Relaxed surfaces of CaBi2O4 (C2/c)

Miller indices refer to the conventional cell with roughly a = 16.8 Å, b = 11.5 Å, c = 12.4 Å, beta = 125.1°. A slab's termination, or an adsorbate's site, needn't be the most stable one. Unless it was free, the lattice is the bulk crystal's, which may come from another functional.

A (110) slab (32 Bi, 16 Ca and 64 O atoms), relaxed in r2SCAN:
112
Lattice="10.2223 0 0 4.404 10.8804 0 0 0 32.2432" pbc="T T F"
Bi 5.815 3.532 7.567
O 0.911 0.416 8.062
O 7.703 3.381 8.22
O 5.381 5.448 8.151
Ca 9.612 2.217 8.272
Bi 2.656 1.378 8.612
Bi 3.962 9.553 8.639
Bi 10.776 10.202 8.554
O 8.443 0.275 8.699
O 12.106 8.599 8.948
O 1.584 3.095 8.951
O 9.43 8.48 9.172
Bi 10.659 6.762 9.334
O 4.999 3.116 9.512
Bi 7.193 7.389 9.542
O 8.676 5.95 9.661
Bi 4.3 5.08 10.077
O 6.092 0.042 10.441
O 9.493 2.532 10.43
Ca 7.758 4.076 10.532
O 2.44 1.12 10.682
O 4.237 9.652 10.704
O 6.071 5.885 10.866
Ca 8.361 0.659 11.207
Bi 1.128 2.764 11.285
O 7.46 8.38 11.326
O 10.852 7.029 11.384
Ca 4.923 1.731 11.504
Ca 9.631 9.094 11.694
O 7.036 2.463 12.044
O 3.948 3.835 11.969
Bi 3.297 8.117 12.129
Ca 6.198 10.158 12.13
O 10.514 1.168 12.645
O 12.26 9.753 12.586
O 8.499 4.948 12.683
O 8.497 10.827 12.78
Ca 6.855 6.84 13.026
O 5.068 8.376 13.164
Bi 10.266 5.927 13.272
O 9.267 7.724 13.623
Bi 7.409 3.334 13.892
Bi 4.011 4.065 14.03
O 6.035 4.915 14.122
O 2.628 2.223 14.35
O 5.275 2.374 14.3
O 12.734 7.835 14.41
Bi 3.918 0.562 14.715
Bi 10.734 1.324 14.727
Bi 11.858 9.744 14.747
O 6.225 10.589 14.789
O 13.676 10.578 15.289
O 6.844 7.42 15.401
Ca 4.932 8.716 15.431
O 9.566 5.839 15.5
Bi 8.793 7.785 15.856
Bi 12.459 6.639 16.387
O 11.686 8.585 16.744
Ca 6.097 5.707 16.812
O 4.186 7.003 16.843
O 7.575 3.845 16.954
Bi 6.114 2.219 17.516
Bi 2.708 2.981 17.529
O 4.804 3.835 17.455
Bi 9.393 4.68 17.496
O 8.517 6.588 17.833
O 1.351 1.169 17.943
O 3.997 1.32 17.893
O 4.995 9.508 18.121
Bi 7.019 10.358 18.213
Bi 9.439 0.209 18.351
O 11.985 6.699 18.62
Bi 10.986 8.497 18.972
O 5.961 6.047 19.079
Ca 4.175 7.583 19.217
O 2.533 3.596 19.463
O 6.333 2.375 19.599
O 12.753 9.475 19.56
O 8.992 4.671 19.657
Ca 4.831 4.266 20.113
Bi 7.732 6.306 20.114
O 9.812 1.08 20.199
O 7.082 10.588 20.274
Ca 11.621 5.329 20.549
Ca 1.702 1.812 20.739
O 3.569 6.043 20.917
O 10.4 7.395 20.859
Bi 5.497 0.779 20.958
Ca 8.486 2.884 21.036
O 4.958 8.538 21.377
O 6.792 4.772 21.54
O 4.186 2.423 21.561
Ca 13.494 10.347 21.712
O 7.355 1.011 21.813
O 10.756 3.501 21.802
Bi 6.73 9.344 22.166
O 12.575 8.473 22.582
O 1.626 0.427 22.732
Bi 3.837 7.034 22.701
Bi 10.592 7.661 22.909
O 11.822 5.944 23.071
O 5.042 0.448 23.293
O 9.146 5.825 23.295
O 8.405 3.268 23.544
Bi 3.969 2.165 23.631
Bi 7.068 4.87 23.604
Bi 10.476 4.221 23.689
O 9.145 0.162 24.024
Ca 7.236 1.326 23.971
O 5.649 8.975 24.092
O 5.715 3.127 24.181
Bi 0.811 0.011 24.676

A (11-1) slab (32 Bi, 16 Ca and 64 O atoms), relaxed in r2SCAN:
112
Lattice="10.2223 0 0 -2.2215 11.5257 0 0 0 34.056" pbc="T T F"
O 8.559 5.647 7.662
Bi 0.416 6.106 8.144
Bi 7.477 6.798 8.925
O 8.274 2.518 9.228
O 1.826 7.592 9.312
O -0.795 7.476 9.379
O 0.528 4.76 9.681
Bi 4 8.405 9.871
Bi -0.115 2.529 9.971
Bi 0.643 8.988 10.369
O 7.517 5.728 10.668
Ca 7.102 3.448 10.812
O 5.38 9.855 10.831
Bi 3.302 4.796 10.986
O 2.682 9.43 11.123
O 4.229 6.883 11.273
O 9.722 0.755 11.537
Ca -0.447 5.76 11.562
O 9.352 3.429 11.803
O 5.126 4.212 11.789
Bi 7.204 10.02 11.785
O 0.349 7.923 12.083
O 2.66 2.891 12.289
Ca 3.94 11.069 12.269
O 6.865 1.779 12.428
Bi 2.288 0.601 12.528
O 2.035 5.499 12.531
Ca 6.199 6.156 12.616
Ca 2.634 7.718 13.068
O 4.228 0.429 13.173
Bi 8.806 1.707 13.164
O 6.824 8.333 13.163
Ca 4.939 2.645 13.491
O 8.538 6.021 13.494
O 6.253 10.926 13.474
Bi 1.674 3.816 13.926
O 3.757 9.587 13.935
O -0.469 10.449 13.971
Ca -0.82 8.119 14.094
O 1.454 1.548 14.25
O 4.641 6.901 14.393
O 6.249 4.33 14.555
Bi 5.565 8.97 14.729
O 3.498 3.912 14.917
O 1.314 8.222 14.965
Ca 1.947 10.494 15.133
Bi 8.354 4.92 15.197
Bi -1.453 11.279 15.612
Bi 4.931 5.375 15.805
O 4.977 1.027 15.926
O 8.347 9.106 15.987
O 7.065 6.245 16.249
O -0.493 6.412 16.309
Bi 6.981 1.596 16.589
Bi 1.656 7.392 16.822
O 0.295 11.399 16.768
Bi 3.555 1.861 17.234
O 2.695 9.381 17.288
Bi 8.453 7.658 17.467
O 5.704 2.841 17.747
O 8.369 3.009 17.807
O 7.086 0.148 18.069
O 0.234 8.227 18.13
Bi 0.28 3.878 18.251
Bi 4.443 9.5 18.444
Bi 7.079 4.334 18.859
Ca 1.043 10.285 18.923
O 3.897 1.032 19.091
O 1.714 5.341 19.139
Bi 9.868 0.283 19.327
O 9.185 4.923 19.501
O 0.57 2.352 19.663
O 3.757 7.705 19.806
Ca 6.031 1.134 19.962
Bi 3.537 5.438 20.13
O 3.459 10.331 20.085
O -0.767 11.193 20.121
O 6.895 3.233 20.562
Ca 0.272 6.609 20.565
O 6.959 9.854 20.582
O 8.61 0.921 20.893
Bi 6.628 7.547 20.892
O 0.983 8.825 20.883
Ca 2.578 1.536 20.988
Ca 9.235 3.098 21.44
O 3.177 3.755 21.525
Bi 2.923 8.652 21.528
O 8.568 7.474 21.628
O 2.551 6.363 21.767
Ca -0.95 9.71 21.787
O 4.862 1.331 21.973
O 0.085 5.042 22.267
O 6.082 5.824 22.253
Bi 6.008 10.759 22.271
Ca 5.658 3.494 22.494
O 5.711 8.499 22.519
O 0.982 2.371 22.783
O 0.308 11.35 22.933
Bi 1.909 4.458 23.07
Ca 8.332 5.806 23.244
O 7.832 10.924 23.225
O 7.917 3.526 23.388
Bi 4.568 0.266 23.687
Bi 5.326 6.725 24.085
Bi 1.211 0.849 24.185
O 4.683 4.493 24.375
O 3.386 1.662 24.744
O 6.006 1.778 24.677
O 7.16 6.736 24.828
Bi 7.957 2.456 25.131
Bi 4.795 3.148 25.912
O 6.874 3.607 26.394
